Relaxed structures: P42/mnm GeO2(110) on C2/m AlNbO4(001)

4 cells of GeO2(110) on 3 of AlNbO4(001), with [1-1-2] along [1-30]; the film is strained by −2.1% and −2.7% in the plane and +0.9% along its normal. The learned potential PET-MAD placed the film on the substrate, for up to three pairs of terminations. DFT then relaxed up to 6 Å on each side of the interface, with the rest of the substrate held and the rest of the film rigid, and the same atoms of each slab alone.

The interface (18 Al, 48 Ge, 18 Nb and 168 O atoms), relaxed in r2SCAN+rVV10:
252
Lattice="-5.6323 -6.0536 0 5.6323 -6.0536 0 0 0 50.4" pbc="T T F"
O -1.879 -10.065 6.838
O 1.876 -10.065 6.838
O -0.001 -4.011 6.838
O -3.755 -7.833 6.971
O 0 -7.834 6.971
O 3.755 -7.834 6.971
O -1.877 -6.278 7.094
O 1.878 -6.278 7.094
O 0 -0.225 7.094
Al -1.877 -8.267 7.219
Al 1.878 -8.267 7.219
Al 0.001 -2.213 7.219
Nb -3.755 -5.75 7.485
Nb -0.001 -5.75 7.485
Nb 3.754 -5.75 7.485
O -1.879 -8.369 9.008
O 1.876 -8.369 9.008
O -0.001 -2.315 9.008
O -3.756 -5.618 9.274
O -0.001 -5.618 9.274
O 3.754 -5.618 9.274
Nb -1.88 -8.224 10.791
Nb 1.875 -8.224 10.791
Nb -0.003 -2.171 10.791
O -3.756 -7.699 10.99
O -0.002 -7.699 10.99
O 3.753 -7.699 10.99
Al -3.755 -5.762 11.124
Al 0 -5.762 11.124
Al 3.755 -5.762 11.124
O -1.877 -6.107 11.347
O 1.878 -6.106 11.347
O 0.001 -0.053 11.347
O -1.879 -9.992 11.379
O 1.876 -9.992 11.379
O -0.001 -3.939 11.379
O -1.877 -8.058 13.074
O 1.877 -8.058 13.074
O -3.755 -5.881 13.105
O 0 -5.881 13.105
O 3.755 -5.881 13.105
O 0 -2.005 13.074
Al -1.877 -6.231 13.315
Al 1.877 -6.231 13.315
Al 0 -0.178 13.315
O 0 -10.35 13.484
O -1.877 -4.296 13.484
O 1.877 -4.296 13.484
Nb -1.877 -9.824 13.69
Nb 1.877 -9.824 13.69
Nb 0 -3.77 13.69
O -1.877 -6.386 15.142
O 1.877 -6.386 15.142
O 0 -0.332 15.142
O -1.877 -9.683 15.478
O 1.877 -9.683 15.478
O 0 -3.629 15.478
Nb -1.877 -6.245 16.929
Nb 1.877 -6.245 16.929
Nb 0 -0.191 16.929
O -3.755 -5.719 17.136
O 0 -5.719 17.136
O 3.755 -5.719 17.136
Al -1.877 -9.837 17.304
Al 1.877 -9.837 17.304
Al 0 -3.784 17.304
O 0 -10.188 17.514
O -1.877 -8.01 17.546
O 1.877 -8.01 17.546
O -1.877 -4.134 17.514
O 1.877 -4.134 17.514
O 0 -1.957 17.546
O -1.881 -6.064 19.192
O 1.858 -6.082 19.172
O 0.014 -0.061 19.187
O -1.877 -9.964 19.269
O 1.88 -9.937 19.29
O -0.002 -3.873 19.276
Al -0.005 -10.332 19.457
Al 1.897 -4.251 19.452
Al -1.888 -4.239 19.502
O -0.02 -8.427 19.675
O 1.906 -2.344 19.735
O -1.904 -2.277 19.796
Nb -1.863 -7.797 19.874
Nb 1.827 -7.798 19.885
Nb 0.005 -1.794 19.878
O -0.011 -10.752 21.239
O 1.929 -4.631 21.251
O -1.82 -4.456 21.311
O -1.736 -7.355 21.613
O 1.52 -7.338 21.604
O 0.15 -1.601 21.663
Nb 0.052 -10.79 23.012
O 3.176 -8.348 23.034
Nb 1.963 -4.546 23.01
O -0.126 -8.725 23.146
Nb -1.891 -4.035 23.056
O 2.369 -2.585 23.094
O 0.095 -3.737 23.21
O -3.742 -4.476 23.329
Al 1.467 -7.872 23.399
Al -1.673 -7.809 23.406
Al 0.689 -1.99 23.395
O 3.753 -4.873 23.455
O -5.254 -6.414 23.972
O -1.652 -6.08 24.179
O 1.343 -6.148 24.178
O -1.645 -8.696 25.129
O 1.275 -8.694 25.139
O -1.589 -2.928 25.194
O 1.139 -2.706 25.191
Ge -1.627 -5.877 26.015
O -0.222 -10.728 26.062
Ge 1.223 -5.907 26.133
O 2.632 -4.667 26.106
O -3.088 -4.716 26.153
O -0.173 -4.729 26.16
Ge 2.637 -8.899 26.334
Ge -0.2 -8.833 26.285
O 2.69 -7.006 26.337
Ge 2.591 -2.79 26.324
O -3.066 -7 26.363
O -0.207 -7.015 26.371
Ge -0.225 -2.874 26.377
Ge -4.465 -5.868 26.468
Ge 4.013 -5.802 26.54
O -0.261 -0.952 26.455
O -1.615 -8.948 27.552
O 1.2 -8.932 27.556
O -1.626 -2.881 27.621
O 1.202 -2.874 27.597
O -1.635 -5.769 28.214
O 1.223 -5.783 28.207
O -4.458 -5.751 28.276
O 4.017 -5.724 28.31
O -3.03 -7.643 29.444
O -0.212 -7.646 29.442
Ge -0.22 -5.796 29.399
O -0.212 -10.013 29.517
Ge -1.619 -8.832 29.47
Ge 1.193 -8.831 29.473
O 2.606 -7.644 29.453
Ge -2.989 -5.794 29.471
Ge 2.564 -5.796 29.502
O -3.04 -3.955 29.523
O -0.207 -3.957 29.522
O 2.609 -3.957 29.523
Ge -1.622 -2.789 29.498
Ge 1.199 -2.785 29.49
O -0.213 -1.588 29.459
Ge -0.205 -11.852 29.554
O -4.437 -5.802 30.707
O -1.621 -5.802 30.707
O 1.195 -5.802 30.707
O 4.012 -5.802 30.707
O -1.621 -8.833 31.393
O 1.195 -8.833 31.393
O -1.621 -2.779 31.393
O 1.195 -2.779 31.393
O -0.213 -10.678 32.622
Ge -3.029 -8.83 32.62
Ge -0.213 -8.83 32.62
Ge 2.603 -8.83 32.62
O -3.028 -6.982 32.616
O -0.212 -6.982 32.616
O 2.604 -6.982 32.616
Ge -4.437 -5.803 32.62
Ge -1.62 -5.803 32.62
Ge 1.196 -5.803 32.62
Ge 4.012 -5.803 32.62
O -3.029 -4.625 32.622
O -0.213 -4.625 32.622
O 2.603 -4.625 32.622
Ge -0.213 -2.777 32.62
O -0.212 -0.929 32.616
O -1.621 -8.829 33.846
O 1.196 -8.829 33.846
O -1.621 -2.775 33.846
O 1.195 -2.775 33.846
O -4.437 -5.806 34.532
O -1.621 -5.806 34.532
O 1.195 -5.806 34.532
O 4.012 -5.806 34.532
Ge -0.213 -11.857 35.759
O -0.212 -10.009 35.755
Ge -1.62 -8.83 35.759
Ge 1.196 -8.83 35.759
O -3.029 -7.651 35.761
O -0.213 -7.651 35.761
O 2.603 -7.651 35.761
Ge -3.029 -5.803 35.759
Ge -0.213 -5.803 35.759
Ge 2.603 -5.803 35.759
O -3.028 -3.955 35.755
O -0.212 -3.955 35.755
O 2.604 -3.955 35.755
Ge -1.62 -2.777 35.759
Ge 1.196 -2.777 35.759
O -0.213 -1.598 35.761
O -4.437 -5.802 36.986
O -1.621 -5.802 36.986
O 1.195 -5.802 36.986
O 4.012 -5.802 36.986
O -1.621 -8.833 37.672
O 1.195 -8.833 37.672
O -1.621 -2.779 37.672
O 1.195 -2.779 37.672
Ge -3.029 -8.833 38.839
Ge -0.213 -8.833 38.839
Ge 2.603 -8.833 38.839
Ge -0.213 -2.779 38.839
O -0.213 -10.666 38.906
O -3.029 -6.999 38.898
O -0.212 -6.999 38.898
O 2.604 -6.999 38.898
O -3.029 -4.613 38.906
O -0.213 -4.613 38.906
O 2.603 -4.613 38.906
O -0.212 -0.945 38.898
Ge -4.437 -5.806 38.97
Ge -1.621 -5.806 38.97
Ge 1.195 -5.806 38.97
Ge 4.011 -5.806 38.97
O -1.621 -8.83 40.093
O 1.195 -8.83 40.093
O -1.621 -2.777 40.093
O 1.195 -2.777 40.093
O -4.436 -5.811 40.848
O -1.62 -5.811 40.848
O 1.196 -5.811 40.848
O 4.012 -5.811 40.848
Ge -1.621 -8.833 41.88
Ge 1.195 -8.833 41.88
Ge -1.621 -2.78 41.88
Ge 1.195 -2.78 41.88
Ge -0.214 -11.861 42.229
O -0.212 -9.963 42.191
O -3.029 -7.706 42.204
O -0.213 -7.706 42.204
O 2.603 -7.706 42.204
Ge -3.03 -5.807 42.229
Ge -0.214 -5.807 42.229
Ge 2.602 -5.807 42.229
O -3.028 -3.91 42.191
O -0.212 -3.91 42.191
O 2.604 -3.91 42.191
O -0.213 -1.653 42.204
O -4.439 -5.802 43.319
O -1.622 -5.802 43.319
O 1.194 -5.802 43.319
O 4.01 -5.802 43.319

The strained slab of P42/mnm GeO2(110) alone (48 Ge and 96 O atoms), relaxed in r2SCAN+rVV10:
144
Lattice="-5.6323 -6.0536 0 5.6323 -6.0536 0 0 0 32" pbc="T T F"
O -1.697 -8.503 6.861
O 1.12 -8.502 6.862
O -1.697 -2.449 6.861
O 1.12 -2.45 6.861
Ge -3.105 -8.503 7.944
Ge -0.289 -8.502 7.943
Ge 2.527 -8.501 7.944
Ge -0.289 -2.449 7.944
O -0.289 -10.396 8.012
O -3.106 -6.609 8.009
O -0.291 -6.608 8.008
O 2.527 -6.607 8.009
O -3.106 -4.341 8.011
O -0.29 -4.343 8.011
O 2.526 -4.343 8.012
O -0.289 -0.554 8.009
Ge -4.513 -5.476 8.309
Ge -1.699 -5.475 8.308
Ge 1.118 -5.476 8.307
Ge 3.935 -5.475 8.309
O -1.695 -8.501 9.338
O 1.119 -8.501 9.338
O 1.119 -2.452 9.338
O -1.696 -2.445 9.338
O -4.515 -5.478 10.096
O -1.699 -5.478 10.096
O 1.117 -5.477 10.095
O 3.933 -5.476 10.096
Ge -1.7 -8.502 11.207
Ge 1.116 -8.503 11.207
Ge -1.697 -2.449 11.207
Ge 1.119 -2.45 11.207
Ge -0.291 -11.53 11.347
O -0.292 -9.696 11.284
O -3.107 -7.308 11.289
O -0.292 -7.31 11.287
O 2.525 -7.312 11.288
Ge -3.107 -5.475 11.348
Ge -0.291 -5.476 11.347
Ge 2.525 -5.478 11.348
O -3.107 -3.641 11.286
O -0.289 -3.642 11.285
O 2.526 -3.645 11.284
O -0.289 -1.257 11.287
O -4.515 -5.474 12.518
O -1.699 -5.474 12.518
O 1.117 -5.474 12.518
O 3.933 -5.474 12.518
O -1.699 -8.505 13.204
O 1.117 -8.505 13.204
O -1.699 -2.452 13.204
O 1.117 -2.452 13.204
O -0.291 -10.351 14.433
Ge -3.107 -8.503 14.431
Ge -0.291 -8.503 14.431
Ge 2.525 -8.503 14.431
O -3.107 -6.655 14.427
O -0.291 -6.655 14.427
O 2.526 -6.655 14.427
Ge -4.515 -5.476 14.431
Ge -1.699 -5.476 14.431
Ge 1.117 -5.476 14.431
Ge 3.933 -5.476 14.431
O -3.107 -4.297 14.433
O -0.291 -4.297 14.433
O 2.525 -4.297 14.433
Ge -0.291 -2.449 14.431
O -0.29 -0.601 14.427
O -1.699 -8.501 15.657
O 1.117 -8.501 15.657
O -1.699 -2.448 15.657
O 1.117 -2.448 15.657
O -4.515 -5.479 16.343
O -1.699 -5.479 16.343
O 1.117 -5.479 16.343
O 3.933 -5.479 16.343
Ge -0.291 -11.529 17.57
O -0.291 -9.681 17.566
Ge -1.699 -8.503 17.57
Ge 1.117 -8.503 17.57
O -3.108 -7.324 17.572
O -0.291 -7.324 17.572
O 2.525 -7.324 17.572
Ge -3.107 -5.476 17.57
Ge -0.291 -5.476 17.57
Ge 2.525 -5.476 17.57
O -3.107 -3.628 17.566
O -0.291 -3.628 17.566
O 2.526 -3.628 17.566
Ge -1.699 -2.449 17.57
Ge 1.117 -2.449 17.57
O -0.291 -1.27 17.572
O -4.515 -5.474 18.797
O -1.699 -5.474 18.797
O 1.117 -5.474 18.797
O 3.933 -5.474 18.797
O -1.699 -8.505 19.483
O 1.117 -8.505 19.483
O -1.699 -2.452 19.483
O 1.117 -2.452 19.483
Ge -3.107 -8.505 20.649
Ge -0.291 -8.505 20.649
Ge 2.525 -8.505 20.649
Ge -0.291 -2.452 20.649
O -0.291 -10.339 20.717
O -3.107 -6.671 20.709
O -0.291 -6.671 20.709
O 2.525 -6.671 20.709
O -3.107 -4.285 20.717
O -0.291 -4.285 20.717
O 2.525 -4.285 20.717
O -0.291 -0.618 20.709
Ge -4.515 -5.478 20.781
Ge -1.699 -5.478 20.781
Ge 1.117 -5.478 20.781
Ge 3.933 -5.478 20.781
O -1.699 -8.503 21.903
O 1.117 -8.503 21.903
O -1.699 -2.449 21.903
O 1.117 -2.449 21.903
O -4.515 -5.484 22.659
O -1.698 -5.484 22.659
O 1.118 -5.484 22.659
O 3.934 -5.484 22.659
Ge -1.699 -8.506 23.691
Ge 1.117 -8.506 23.691
Ge -1.699 -2.452 23.691
Ge 1.117 -2.452 23.691
Ge -0.292 -11.533 24.04
O -0.29 -9.636 24.002
O -3.108 -7.379 24.015
O -0.292 -7.379 24.015
O 2.525 -7.379 24.015
Ge -3.108 -5.48 24.04
Ge -0.292 -5.48 24.04
Ge 2.524 -5.48 24.04
O -3.107 -3.582 24.002
O -0.29 -3.582 24.002
O 2.526 -3.582 24.002
O -0.292 -1.325 24.015
O -4.517 -5.475 25.13
O -1.701 -5.475 25.13
O 1.115 -5.475 25.13
O 3.932 -5.475 25.13
